Relaxed structures from a DFT study of the aqueous cleavage of the Hf-O bond of HfF3-OSi(OH)3 (a cluster model of a silicate of Hf) by OH⁻; 3 further explicit waters, hydrolysis

They can include metastable forms and fragments. Learned potentials proposed many of the starting structures.

The reactants' complex (3 F, 10 H, 1 Hf, 8 O and 1 Si atoms, charge -1, singlet), relaxed in B3LYP-D4 in a continuum of water:
23
pbc="F F F"
O 0.956 1.253 -1.953
Si 1.819 0.389 -0.821
O 3.391 0.876 -0.82
O 1.941 -1.181 -1.274
O 1.053 0.606 0.564
Hf -0.271 0.484 2.128
F -1.725 0.355 3.537
F -0.202 2.483 2.471
F 1.144 0.065 3.474
O -0.74 -1.468 1.572
O -1.66 0.204 -1.767
O -1.944 1.096 0.695
O -0.561 -2.194 -0.944
H 1.303 1.268 -2.858
H 3.58 1.793 -0.573
H 1.09 -1.684 -1.225
H -1.436 -1.952 2.037
H -1.396 -0.731 -1.6
H -0.813 0.647 -1.993
H -2.153 2.042 0.648
H -1.879 0.768 -0.258
H -0.833 -3.113 -1.082
H -0.663 -2.003 0.041

The products' complex (3 F, 10 H, 1 Hf, 8 O and 1 Si atoms, charge -1, singlet), relaxed in B3LYP-D4 in a continuum of water:
23
pbc="F F F"
O -4.196 -1.082 0.425
Si -2.587 -0.789 0.445
O -2.267 0.588 -0.375
O -1.821 -2.065 -0.255
O -2.209 -0.66 2.029
Hf 1.616 0.185 0.824
F 3.178 -0.934 1.428
F 0.781 -1.409 -0.145
F 2.464 1.843 1.562
O 0.389 -0.135 2.42
O 1.147 1.085 -2.86
O 2.982 0.413 -1.037
O 0.282 1.358 -0.318
H -4.626 -1.251 -0.426
H -1.314 0.901 -0.381
H -0.844 -1.961 -0.313
H 0.56 0.223 3.303
H 2.458 0.59 -1.867
H 0.657 1.208 -2.003
H 0.716 0.335 -3.296
H 3.616 -0.293 -1.239
H -1.252 -0.464 2.237
H 0.269 2.314 -0.159
